Relaxed structures from a DFT study of an O vacancy in a stack of monoclinic ZrO2(010) between TiN(001) electrodes

They can include metastable forms and reference structures, such as a clean host or a free molecule. Learned potentials proposed many of the starting structures, and made any amorphous part.

A periodic cell (N60O111Ti60Zr56, net moment 0.5 μB), relaxed in r2SCAN:
287
Lattice="10.6607 0 0 3.6445 10.1684 0 0.1102 0.0105 29.9772" pbc="T T T"
Ti 3.153 0.618 0.035
N 7.567 1.945 0.015
Ti 5.548 2.396 0.04
Ti 7.874 4.023 0.044
N 5.848 4.446 0.008
Ti 3.776 4.899 0.031
N 12.325 5.285 0.002
Ti 6.165 6.545 0.038
N 10.597 7.836 0.024
Ti 8.53 8.255 0.036
N 6.458 8.697 0.038
Ti 4.453 9.012 0.018
Ti 12.63 7.3 0.057
Ti 10.862 10.01 0.06
Ti 1.05 1.05 2.031
N 1.368 3.168 2.039
Ti 9.97 3.584 2.011
Ti 12.968 9.535 2.031
Ti 5.203 0.217 2.069
N 3.123 0.64 2.061
N 9.649 1.48 2.064
Ti 7.59 1.916 2.12
N 5.502 2.333 2.084
Ti 3.426 2.772 2.057
N 7.905 4.026 2.073
Ti 5.828 4.443 2.115
N 3.752 4.869 2.091
Ti 12.329 5.282 2.098
N 10.272 5.711 2.078
Ti 8.212 6.147 2.109
N 6.144 6.563 2.097
Ti 4.073 6.976 2.111
N 12.662 7.402 2.102
Ti 10.602 7.824 2.108
N 8.529 8.262 2.104
Ti 6.452 8.684 2.116
N 4.384 9.099 2.073
N 10.91 9.955 2.113
N 5.193 0.206 4.186
Ti 3.117 0.637 4.16
N 1.055 1.05 4.164
Ti 9.656 1.472 4.183
N 7.581 1.895 4.208
Ti 5.503 2.324 4.199
N 3.437 2.744 4.166
Ti 1.356 3.166 4.199
N 9.965 3.587 4.193
Ti 7.913 4.005 4.206
N 5.828 4.434 4.207
Ti 3.749 4.854 4.19
N 12.345 5.282 4.212
Ti 10.282 5.694 4.201
N 8.213 6.13 4.198
Ti 6.145 6.547 4.197
N 4.073 6.979 4.19
Ti 12.656 7.41 4.201
N 10.594 7.825 4.223
Ti 8.534 8.252 4.207
N 6.456 8.678 4.199
Ti 4.369 9.116 4.189
N 12.978 9.524 4.201
Ti 10.928 9.941 4.216
Ti 5.187 0.207 6.283
N 3.123 0.619 6.298
Ti 1.058 1.054 6.288
N 9.649 1.464 6.319
Ti 7.574 1.865 6.3
N 5.511 2.309 6.321
Ti 3.442 2.716 6.267
N 1.374 3.16 6.3
N 7.897 3.995 6.3
Ti 5.83 4.433 6.324
N 3.762 4.855 6.283
Ti 12.358 5.282 6.348
N 10.282 5.698 6.316
Ti 8.221 6.119 6.288
N 6.146 6.554 6.292
Ti 4.071 6.987 6.265
N 12.666 7.402 6.314
N 8.522 8.245 6.311
Ti 6.463 8.673 6.287
N 4.391 9.103 6.297
N 10.908 9.935 6.314
Ti 9.962 3.581 6.381
Ti 10.589 7.817 6.355
Ti 12.985 9.52 6.365
Ti 3.805 4.857 8.328
N 4.085 6.984 8.343
N 5.185 0.189 8.384
Ti 3.141 0.637 8.422
N 1.054 1.065 8.393
Ti 9.644 1.459 8.386
N 7.56 1.847 8.449
Ti 5.467 2.252 8.409
N 3.448 2.723 8.364
Ti 1.448 3.097 8.355
Ti 7.865 3.962 8.352
Ti 10.215 5.684 8.372
N 8.222 6.101 8.363
Ti 6.149 6.576 8.355
Ti 12.753 7.416 8.368
Ti 8.459 8.271 8.361
Ti 4.456 9.084 8.354
Ti 10.85 9.977 8.358
N 5.839 4.426 8.455
N 12.376 5.293 8.486
N 10.574 7.806 8.497
N 6.46 8.664 8.484
N 13.014 9.517 8.55
N 9.953 3.574 8.568
O 3.007 0.497 10.404
O 3.857 4.846 10.401
O 6.207 6.559 10.399
O 4.473 9.093 10.44
O 1.351 3.262 10.456
O 7.811 3.731 10.528
O 8.416 8.237 10.545
O 11.018 9.797 10.451
O 5.576 2.411 10.591
O 12.589 7.473 10.617
O 9.461 1.482 10.66
Zr 5.85 4.587 10.678
Zr 1.994 5.357 10.687
O 10.445 5.638 10.651
Zr 10.333 7.791 10.67
Zr 9.807 3.634 10.775
Zr 13.229 9.501 10.815
Zr 6.414 8.518 11.001
Zr 7.19 1.529 11.265
Zr 1.79 1.53 11.538
O 10.805 3.074 12.639
O 0.538 0.381 12.7
O 5.487 4.726 12.733
O 12.304 9.923 12.713
O 6.035 0.504 12.778
O 2.416 5.29 12.779
O 5.349 7.574 12.764
O 10.563 7.624 12.768
O 6.817 9.773 12.757
O 8.318 5.172 12.872
O 2.832 2.37 13.006
O 7.973 2.449 13.005
Zr 9.715 1.419 13.682
Zr 4.163 6.096 13.72
Zr 4.419 1.164 13.774
Zr 9.455 6.323 13.946
Zr 1.486 3.834 14.117
Zr 6.954 4.096 14.067
Zr 10.86 9.288 14.083
Zr 5.516 9.07 14.201
O 4.99 2.861 14.723
O 3.81 7.891 14.764
O 9.079 8.116 14.764
O 10.339 2.793 15.088
O 10.844 5.322 15.066
O 8.679 0.339 15.239
O 5.471 5.353 15.242
O 3.368 0.254 15.288
O 2.845 5.227 15.266
O 0.704 0.209 15.374
O 6.013 0.302 15.394
O 8.128 5.377 15.394
O 2.264 2.806 15.636
O 11.816 7.99 15.571
O 7.507 2.917 15.708
O 6.505 7.968 15.675
Zr 4.045 3.838 16.29
Zr 13.59 9.043 16.273
Zr 9.273 3.849 16.428
Zr 8.278 9.072 16.392
Zr 11.981 6.25 16.735
Zr 2.023 1.104 16.826
Zr 7.361 1.156 16.825
Zr 6.618 6.232 16.805
O 2.994 7.299 17.413
O 3.862 2.148 17.464
O 8.333 7.32 17.473
O 9.111 2.191 17.577
O 5.185 4.82 17.811
O 10.527 4.871 17.755
O 2.515 4.825 17.918
O 4.246 9.875 17.866
O 9.587 9.909 17.896
O 12.252 9.908 17.928
O 7.851 4.843 17.992
O 6.907 9.911 17.96
O 1.123 2.21 18.251
O 6.481 2.219 18.315
O 5.656 7.257 18.319
O 11.013 7.289 18.271
Zr 3.904 6.185 18.929
Zr 4.746 1.131 19.015
Zr 10.07 1.075 19.004
Zr 9.275 6.216 18.96
Zr 11.892 3.932 19.392
Zr 6.541 3.956 19.428
Zr 5.666 8.989 19.427
Zr 10.994 9.036 19.43
O 10.116 2.846 20.091
O 4.77 2.893 20.059
O 3.89 7.928 20.084
O 9.251 7.94 20.117
O 0.824 0.224 20.504
O 3.487 0.206 20.523
O 8.796 0.224 20.545
O 6.144 0.25 20.544
O 2.632 5.336 20.458
O 5.298 5.334 20.535
O 7.985 5.328 20.508
O 10.641 5.314 20.463
O 2.144 2.833 20.839
O 6.603 7.946 20.941
O 11.859 7.949 20.946
O 7.387 2.87 20.957
Zr 3.864 3.927 21.559
Zr 9.19 3.872 21.551
Zr 8.349 8.98 21.609
Zr 13.659 8.953 21.571
Zr 2.12 1.075 22.018
Zr 11.875 6.176 22.014
Zr 6.589 6.182 22.054
Zr 7.357 1.182 22.154
O 3.847 2.206 22.654
O 2.873 7.28 22.735
O 9.105 2.201 22.757
O 8.303 7.293 22.854
O 10.479 4.739 22.982
O 4.249 9.86 22.995
O 9.539 10.006 23.017
O 2.475 4.753 23.103
O 5.154 4.751 23.11
O 7.764 4.788 23.207
O 1.064 2.213 23.329
O 5.502 7.279 23.36
O 6.901 10.049 23.428
O 10.899 7.194 23.539
O 12.146 10.028 23.492
O 6.404 2.28 23.702
Zr 10.207 1.088 24.159
Zr 9.258 5.899 24.191
Zr 3.866 6.14 24.167
Zr 4.654 1.424 24.384
Zr 10.568 8.96 24.535
Zr 12.084 3.747 24.65
Zr 5.681 8.827 24.678
Zr 6.418 4.106 24.858
O 2.971 2.633 25.391
O 10.322 2.574 25.519
O 4.058 7.736 25.506
O 0.986 0.251 25.578
O 10.68 4.946 25.597
O 2.391 5.617 25.586
O 9.172 10.115 25.572
O 5.146 5.388 25.666
O 9.65 7.336 25.699
O 8.02 5.047 25.815
O 6.964 7.952 25.835
O 11.95 8.665 25.975
O 5.413 2.642 26.054
Zr 11.547 6.635 26.525
Zr 8.044 6.817 27.167
Zr 4.362 6.793 27.319
Zr 3.758 3.036 27.415
Zr 10.09 3.65 27.363
Zr 1.279 0.882 27.552
Zr 5.418 0.298 27.657
O 3.33 0.874 27.695
O 1.458 3.064 27.734
O 9.876 1.374 27.818
Zr 12.86 9.471 27.765
O 10.207 5.746 27.869
O 12.933 7.317 27.921
O 4.366 9.055 27.906
O 7.365 0.033 27.961
O 3.849 4.933 27.973
O 6.227 6.582 27.997
O 8.659 8.491 28.012
N 1.189 1.033 29.825
N 3.554 2.804 29.837
N 10.058 3.615 29.766
N 5.299 0.261 29.925
Ti 1.478 3.271 29.92
N 8.309 6.175 29.893
N 4.195 6.984 29.909
N 13.06 9.522 29.895
Ti 9.704 1.526 29.964
Ti 10.352 5.773 29.973

A periodic cell (N60O111Ti60Zr56, net moment 0.4 μB), relaxed in r2SCAN:
287
Lattice="10.6607 0 0 3.6445 10.1684 0 0.1102 0.0105 29.9772" pbc="T T T"
Ti 3.055 0.507 0.017
Ti 9.572 1.557 0.034
N 12.277 5.346 0.036
Ti 10.213 5.813 0.047
N 7.516 1.993 0.067
Ti 7.831 4.114 0.101
N 5.763 4.499 0.059
Ti 3.716 5.079 0.056
Ti 6.137 6.631 0.085
Ti 12.562 7.388 0.097
N 10.547 7.884 0.081
Ti 8.499 8.263 0.066
N 6.409 8.726 0.083
Ti 4.342 9.141 0.054
Ti 10.81 10.066 0.091
Ti 5.144 0.269 2.122
N 3.077 0.69 2.082
Ti 1.031 1.124 2.086
N 9.599 1.541 2.108
N 5.451 2.389 2.109
N 1.331 3.225 2.08
Ti 9.933 3.63 2.071
N 7.856 4.084 2.113
Ti 5.751 4.484 2.139
N 3.703 4.928 2.118
Ti 12.293 5.34 2.135
N 10.227 5.764 2.122
N 6.095 6.618 2.132
Ti 4.023 7.042 2.148
N 12.616 7.467 2.141
N 8.479 8.322 2.143
N 4.336 9.173 2.117
Ti 12.918 9.604 2.081
N 10.856 10.016 2.148
Ti 7.503 1.968 2.159
Ti 3.399 2.807 2.166
Ti 8.165 6.215 2.152
Ti 10.556 7.889 2.163
Ti 6.407 8.757 2.161
N 5.149 0.262 4.217
Ti 3.072 0.68 4.195
N 1.011 1.11 4.211
Ti 9.616 1.529 4.236
N 7.538 1.952 4.245
Ti 5.467 2.383 4.246
N 3.394 2.801 4.207
Ti 1.312 3.227 4.233
N 9.921 3.644 4.227
Ti 7.863 4.065 4.236
N 5.785 4.491 4.231
Ti 3.711 4.921 4.212
N 12.303 5.341 4.245
Ti 10.236 5.75 4.24
N 8.171 6.186 4.235
Ti 6.103 6.607 4.23
N 4.029 7.042 4.225
Ti 12.616 7.469 4.238
Ti 8.489 8.302 4.241
N 6.412 8.733 4.242
Ti 4.327 9.179 4.227
N 12.935 9.584 4.24
Ti 10.883 10 4.246
N 10.551 7.882 4.258
Ti 5.145 0.26 6.308
N 3.083 0.675 6.344
Ti 1.022 1.118 6.337
Ti 7.542 1.915 6.336
Ti 3.4 2.775 6.29
N 1.331 3.222 6.337
N 7.853 4.049 6.33
N 3.722 4.913 6.311
N 10.242 5.751 6.345
Ti 8.18 6.171 6.319
N 6.108 6.609 6.318
Ti 4.034 7.048 6.302
N 12.629 7.458 6.343
N 8.483 8.297 6.34
Ti 6.421 8.724 6.338
N 4.353 9.164 6.332
N 10.87 9.989 6.341
N 9.614 1.521 6.361
N 5.471 2.361 6.357
Ti 9.915 3.638 6.393
Ti 5.784 4.49 6.354
Ti 12.325 5.338 6.381
Ti 10.552 7.872 6.379
Ti 12.95 9.574 6.401
N 5.154 0.236 8.409
Ti 9.612 1.55 8.422
Ti 5.433 2.298 8.423
N 3.405 2.787 8.385
Ti 1.379 3.183 8.387
Ti 7.844 4.004 8.374
Ti 3.763 4.912 8.356
Ti 10.175 5.707 8.388
N 8.186 6.144 8.387
Ti 6.115 6.62 8.377
N 4.054 7.043 8.385
Ti 12.729 7.452 8.393
Ti 8.42 8.323 8.385
Ti 4.432 9.152 8.381
Ti 10.809 10.026 8.375
Ti 3.122 0.695 8.464
N 1.029 1.137 8.483
N 7.524 1.886 8.504
N 5.801 4.467 8.463
N 12.336 5.346 8.505
N 10.543 7.85 8.515
N 6.428 8.719 8.53
N 9.902 3.634 8.604
N 12.984 9.57 8.569
O 3.821 4.893 10.429
O 6.199 6.579 10.416
O 3.038 0.557 10.466
O 11.889 3.358 10.485
O 7.749 3.721 10.529
O 8.4 8.27 10.548
O 4.481 9.314 10.503
O 10.996 9.834 10.456
O 5.513 2.437 10.62
O 12.57 7.5 10.622
O 9.556 1.532 10.71
Zr 5.8 4.608 10.652
Zr 12.61 5.382 10.693
O 10.402 5.689 10.656
Zr 10.305 7.832 10.666
Zr 13.174 9.509 10.787
Zr 9.687 3.768 11.018
Zr 6.402 8.53 10.994
Zr 7.143 1.558 11.233
Zr 1.539 1.475 11.306
O 6.034 0.505 12.748
O 10.758 3.062 12.682
O 5.58 4.748 12.725
O 5.256 7.561 12.71
O 10.603 7.593 12.747
O 12.325 9.888 12.706
O 0.604 0.379 12.801
O 8.571 4.996 12.76
O 2.426 5.249 12.784
O 6.927 9.569 12.772
O 2.723 2.264 12.853
O 7.996 2.421 12.957
Zr 4.33 1.141 13.607
Zr 9.739 1.36 13.691
Zr 4.188 6.056 13.704
Zr 9.561 6.251 13.914
Zr 7.002 4.013 14.024
Zr 1.563 3.727 14.052
Zr 10.884 9.246 14.072
Zr 5.532 9.021 14.173
O 5.018 2.805 14.616
O 3.866 7.808 14.795
O 9.15 8.029 14.753
O 10.893 5.235 15.048
O 10.417 2.693 15.113
O 3.418 0.223 15.223
O 8.726 0.272 15.226
O 5.509 5.282 15.224
O 2.888 5.155 15.254
O 8.162 5.314 15.285
O 0.749 0.123 15.403
O 6.083 0.224 15.391
O 11.87 7.914 15.535
O 2.356 2.721 15.572
O 6.562 7.916 15.625
O 7.555 2.847 15.658
Zr 4.119 3.765 16.232
Zr 8.327 9.024 16.328
Zr 13.632 8.971 16.265
Zr 9.323 3.784 16.382
Zr 12.048 6.163 16.687
Zr 2.086 1.044 16.782
Zr 7.408 1.081 16.797
Zr 6.664 6.182 16.755
O 3.92 2.097 17.439
O 3.035 7.235 17.406
O 8.387 7.258 17.423
O 9.15 2.14 17.556
O 10.581 4.797 17.721
O 5.239 4.756 17.776
O 2.573 4.757 17.89
O 7.902 4.78 17.913
O 4.302 9.804 17.867
O 9.641 9.836 17.87
O 12.305 9.843 17.891
O 6.962 9.853 17.909
O 1.182 2.154 18.197
O 6.51 2.166 18.249
O 11.072 7.207 18.232
O 5.706 7.202 18.269
Zr 3.964 6.116 18.887
Zr 9.324 6.147 18.892
Zr 10.139 1.025 18.956
Zr 4.807 1.067 18.968
Zr 6.605 3.888 19.372
Zr 11.949 3.872 19.351
Zr 5.714 8.941 19.37
Zr 11.062 8.937 19.375
O 10.214 2.785 20.048
O 4.868 2.804 20.075
O 3.967 7.848 20.068
O 9.311 7.858 20.062
O 2.688 5.273 20.434
O 8.037 5.272 20.428
O 3.555 0.143 20.477
O 8.892 0.127 20.48
O 0.891 0.165 20.474
O 6.223 0.165 20.485
O 10.698 5.249 20.453
O 5.356 5.267 20.479
O 2.218 2.761 20.784
O 7.548 2.772 20.814
O 6.659 7.885 20.892
O 11.927 7.878 20.929
Zr 9.272 3.828 21.496
Zr 3.904 3.871 21.512
Zr 8.413 8.898 21.54
Zr 13.742 8.871 21.551
Zr 2.174 1.013 21.979
Zr 7.546 1.066 21.996
Zr 6.646 6.136 21.966
Zr 11.943 6.108 22.004
O 9.252 2.123 22.666
O 3.85 2.178 22.665
O 2.953 7.206 22.738
O 8.362 7.229 22.793
O 9.687 9.894 22.947
O 5.22 4.714 23.032
O 10.534 4.683 22.995
O 4.359 9.778 22.953
O 2.541 4.686 23.101
O 7.853 4.721 23.062
O 1.147 2.145 23.321
O 7.028 9.913 23.299
O 6.602 2.191 23.423
O 5.59 7.158 23.385
O 12.286 9.928 23.399
O 10.965 7.133 23.522
Zr 10.296 1.009 24.113
Zr 4.916 1.159 24.069
Zr 9.285 5.881 24.166
Zr 3.913 6.072 24.197
Zr 10.716 8.892 24.539
Zr 12.016 3.736 24.642
Zr 6.485 4.014 24.587
Zr 5.788 8.741 24.648
O 5.285 2.586 25.43
O 1.07 0.16 25.5
O 10.376 2.454 25.555
O 10.628 4.881 25.643
O 2.356 5.548 25.555
O 4.205 7.614 25.556
O 9.329 10.082 25.565
O 2.589 2.566 25.748
O 5.054 5.032 25.664
O 7.957 5.074 25.663
O 9.743 7.31 25.696
O 7.097 7.931 25.783
O 12.073 8.662 25.956
Zr 11.559 6.596 26.575
Zr 4.065 3.505 26.898
Zr 8.087 6.77 27.195
Zr 1.356 1.11 27.312
Zr 10.033 3.629 27.434
Zr 4.347 7.035 27.534
Zr 5.304 0.317 27.648
Zr 12.822 9.588 27.794
O 3.169 0.589 27.858
O 9.862 1.455 27.858
O 1.315 3.199 27.895
O 10.163 5.785 27.89
O 4.301 9.205 27.913
N 5.24 2.38 28.049
O 3.764 5.141 28.024
O 6.236 6.634 27.996
O 12.853 7.42 27.976
O 8.634 8.449 28.044
O 10.926 10.159 27.994
N 9.981 3.689 29.835
N 5.234 0.29 29.938
N 1.172 1.151 29.875
Ti 5.677 2.46 29.9
Ti 11.954 3.34 29.948
N 8.266 6.216 29.933
N 4.149 7.078 29.928
N 13.001 9.596 29.934

A periodic cell (N60O111Ti60Zr56), relaxed in r2SCAN:
287
Lattice="10.6607 0 0 3.6445 10.1684 0 0.1102 0.0105 29.9772" pbc="T T T"
Ti 3.085 0.724 0.002
N 3.361 2.819 0.029
Ti 7.839 4.027 0.003
N 12.275 5.334 -0.003
Ti 6.139 6.628 0.035
N 10.548 7.893 0.043
N 6.4 8.742 0.028
Ti 4.405 9.167 0.018
N 7.528 1.965 0.061
Ti 5.461 2.375 0.121
Ti 12.568 7.364 0.065
Ti 10.799 10.074 0.067
Ti 9.901 3.64 2.028
Ti 12.916 9.591 2.047
Ti 5.143 0.266 2.097
N 3.066 0.694 2.072
Ti 1.001 1.107 2.073
N 9.602 1.532 2.078
Ti 7.546 1.971 2.139
N 5.45 2.384 2.133
Ti 3.363 2.826 2.111
N 1.305 3.223 2.053
N 7.847 4.083 2.076
Ti 5.784 4.486 2.056
N 3.696 4.923 2.082
Ti 12.283 5.332 2.095
N 10.22 5.765 2.072
Ti 8.155 6.2 2.077
N 6.095 6.616 2.077
Ti 4.025 7.037 2.08
N 12.608 7.455 2.101
Ti 10.548 7.874 2.11
N 8.475 8.313 2.096
Ti 6.397 8.737 2.107
N 4.333 9.161 2.072
N 10.855 10.004 2.123
N 5.141 0.254 4.203
Ti 3.066 0.678 4.181
N 1.003 1.102 4.183
Ti 9.607 1.523 4.208
N 7.531 1.946 4.222
Ti 5.456 2.379 4.214
N 3.385 2.795 4.197
Ti 1.303 3.225 4.213
N 9.913 3.64 4.197
Ti 7.855 4.066 4.213
N 5.777 4.487 4.192
Ti 3.705 4.91 4.202
N 12.296 5.333 4.211
Ti 10.229 5.75 4.203
N 8.162 6.181 4.184
Ti 6.098 6.592 4.179
N 4.025 7.03 4.177
Ti 12.607 7.458 4.193
N 10.543 7.876 4.222
Ti 8.481 8.302 4.212
N 6.407 8.729 4.194
Ti 4.322 9.163 4.187
N 12.93 9.575 4.207
Ti 10.874 9.984 4.226
Ti 5.139 0.252 6.292
N 3.074 0.664 6.315
Ti 1.005 1.105 6.298
N 9.601 1.514 6.335
Ti 7.528 1.914 6.312
N 5.461 2.355 6.333
Ti 3.393 2.77 6.282
N 1.322 3.212 6.316
N 7.847 4.043 6.306
Ti 5.779 4.482 6.332
N 3.713 4.901 6.282
N 10.233 5.746 6.32
Ti 8.17 6.16 6.289
N 6.1 6.599 6.282
Ti 4.025 7.027 6.26
N 12.62 7.451 6.313
N 8.475 8.289 6.311
Ti 6.413 8.713 6.287
N 4.346 9.148 6.298
N 10.862 9.983 6.319
Ti 9.909 3.631 6.365
Ti 12.313 5.335 6.35
Ti 10.543 7.866 6.351
Ti 12.942 9.565 6.368
Ti 3.752 4.896 8.325
N 4.042 7.026 8.338
N 5.14 0.23 8.391
Ti 3.092 0.686 8.431
N 1.008 1.114 8.415
Ti 9.607 1.535 8.402
Ti 5.42 2.289 8.412
N 3.393 2.768 8.386
Ti 1.375 3.166 8.369
Ti 7.833 3.996 8.352
N 5.794 4.462 8.448
Ti 10.169 5.709 8.368
N 8.178 6.142 8.358
Ti 6.106 6.617 8.353
Ti 12.711 7.453 8.369
Ti 8.412 8.313 8.358
Ti 4.417 9.113 8.354
Ti 10.81 10.019 8.358
N 7.513 1.886 8.474
N 12.329 5.342 8.489
N 10.533 7.846 8.5
N 6.418 8.703 8.477
N 12.975 9.563 8.546
N 9.897 3.629 8.594
O 2.962 0.515 10.429
O 3.812 4.886 10.407
O 6.181 6.581 10.388
O 4.44 9.088 10.43
O 1.249 3.355 10.473
O 7.754 3.749 10.522
O 8.384 8.265 10.533
O 10.999 9.833 10.453
O 5.526 2.437 10.604
O 10.406 5.686 10.641
O 12.555 7.514 10.6
O 9.449 1.543 10.674
Zr 5.795 4.61 10.651
Zr 12.612 5.407 10.695
Zr 10.3 7.843 10.663
Zr 13.212 9.537 10.799
Zr 9.702 3.748 10.989
Zr 6.383 8.537 11.01
Zr 7.167 1.564 11.224
Zr 1.727 1.607 11.477
O 0.579 0.396 12.673
O 10.819 3.062 12.674
O 5.588 4.742 12.728
O 5.344 7.56 12.749
O 10.595 7.605 12.749
O 12.352 9.879 12.723
O 6.073 0.5 12.77
O 8.58 5.004 12.788
O 2.436 5.283 12.785
O 6.899 9.679 12.777
O 2.838 2.344 12.964
O 8.024 2.424 12.968
Zr 4.432 1.127 13.73
Zr 9.761 1.368 13.692
Zr 4.206 6.065 13.723
Zr 9.556 6.271 13.934
Zr 7.019 4.028 14.046
Zr 1.55 3.794 14.126
Zr 10.903 9.254 14.085
Zr 5.578 9.022 14.211
O 5.053 2.828 14.671
O 3.874 7.834 14.787
O 9.146 8.057 14.764
O 10.407 2.742 15.103
O 10.908 5.282 15.075
O 8.733 0.294 15.24
O 5.522 5.304 15.237
O 3.427 0.214 15.276
O 2.903 5.174 15.264
O 8.17 5.329 15.314
O 0.755 0.163 15.357
O 6.069 0.255 15.39
O 2.341 2.751 15.617
O 11.871 7.945 15.563
O 7.562 2.862 15.683
O 6.569 7.92 15.659
Zr 4.119 3.785 16.273
Zr 13.645 8.994 16.274
Zr 9.322 3.796 16.423
Zr 8.34 9.024 16.38
Zr 12.045 6.204 16.741
Zr 2.083 1.059 16.817
Zr 7.416 1.094 16.826
Zr 6.672 6.181 16.793
O 3.927 2.095 17.445
O 3.051 7.252 17.413
O 8.399 7.259 17.452
O 9.163 2.143 17.573
O 10.583 4.819 17.747
O 5.247 4.767 17.794
O 2.576 4.776 17.913
O 4.305 9.823 17.853
O 9.652 9.848 17.887
O 6.964 9.859 17.942
O 12.311 9.855 17.93
O 7.909 4.79 17.955
O 1.175 2.162 18.232
O 6.536 2.167 18.289
O 5.714 7.208 18.298
O 11.083 7.231 18.277
Zr 3.968 6.124 18.925
Zr 10.132 1.017 19.003
Zr 4.806 1.073 19.003
Zr 9.337 6.158 18.951
Zr 6.61 3.891 19.416
Zr 11.951 3.884 19.389
Zr 5.721 8.939 19.412
Zr 11.063 8.969 19.44
O 4.84 2.842 20.029
O 10.187 2.778 20.092
O 3.947 7.867 20.079
O 9.309 7.884 20.098
O 3.545 0.138 20.499
O 8.864 0.148 20.549
O 0.883 0.167 20.485
O 6.207 0.199 20.512
O 2.695 5.282 20.46
O 5.366 5.286 20.496
O 8.053 5.268 20.478
O 10.708 5.256 20.468
O 2.209 2.772 20.803
O 7.47 2.802 20.933
O 6.645 7.891 20.936
O 11.91 7.879 20.986
Zr 9.267 3.821 21.546
Zr 3.928 3.869 21.538
Zr 8.413 8.922 21.595
Zr 13.721 8.859 21.595
Zr 2.173 1.025 21.994
Zr 6.654 6.137 22.02
Zr 7.436 1.088 22.127
Zr 11.96 6.104 22.064
O 3.921 2.116 22.573
O 9.138 2.176 22.802
O 2.977 7.182 22.77
O 8.379 7.23 22.834
O 5.264 4.677 23.036
O 10.547 4.704 22.984
O 4.318 9.799 22.974
O 9.647 9.872 22.963
O 2.58 4.654 23.118
O 7.875 4.732 23.137
O 1.112 2.177 23.287
O 5.595 7.18 23.4
O 6.971 9.985 23.42
O 12.224 9.969 23.471
O 6.41 2.149 23.638
O 10.997 7.127 23.622
Zr 10.301 1.024 24.131
Zr 9.332 5.847 24.207
Zr 3.991 6.017 24.238
Zr 4.583 1.368 24.378
Zr 6.602 3.926 24.648
Zr 10.59 8.937 24.554
Zr 1.554 3.656 24.716
Zr 5.798 8.721 24.717
O 3.051 2.424 25.257
O 1.077 0.157 25.54
O 2.424 5.568 25.542
O 9.147 10.104 25.547
O 10.528 2.452 25.579
O 10.722 4.878 25.617
O 5.274 5.041 25.611
O 4.219 7.585 25.601
O 9.701 7.301 25.718
O 8.096 4.888 25.794
O 7.083 7.856 25.837
O 12.009 8.694 25.961
O 5.815 2.558 26.228
Zr 11.6 6.608 26.481
Zr 9.968 3.674 27.349
Zr 8.18 6.821 27.267
Zr 1.335 1.103 27.374
Zr 5.333 0.548 27.599
Zr 5.721 4.177 27.632
Zr 4.276 7.048 27.591
O 3.241 0.733 27.831
O 9.806 1.433 27.822
O 1.248 3.154 27.783
Zr 12.784 9.601 27.765
O 10.205 5.806 27.854
O 6.219 6.389 27.904
O 12.843 7.396 27.946
O 4.295 9.207 27.913
O 7.261 0.042 27.974
O 3.921 5.038 27.963
O 8.647 8.579 27.99
N 1.125 1.116 29.833
N 9.98 3.673 29.774
N 5.24 0.339 29.909
Ti 1.426 3.289 29.894
N 5.888 4.459 29.89
N 8.262 6.248 29.864
N 4.155 7.062 29.883
N 12.996 9.59 29.901
Ti 9.663 1.584 29.972
Ti 3.782 4.872 29.967
Ti 10.305 5.819 29.962
Ti 8.589 8.381 29.968
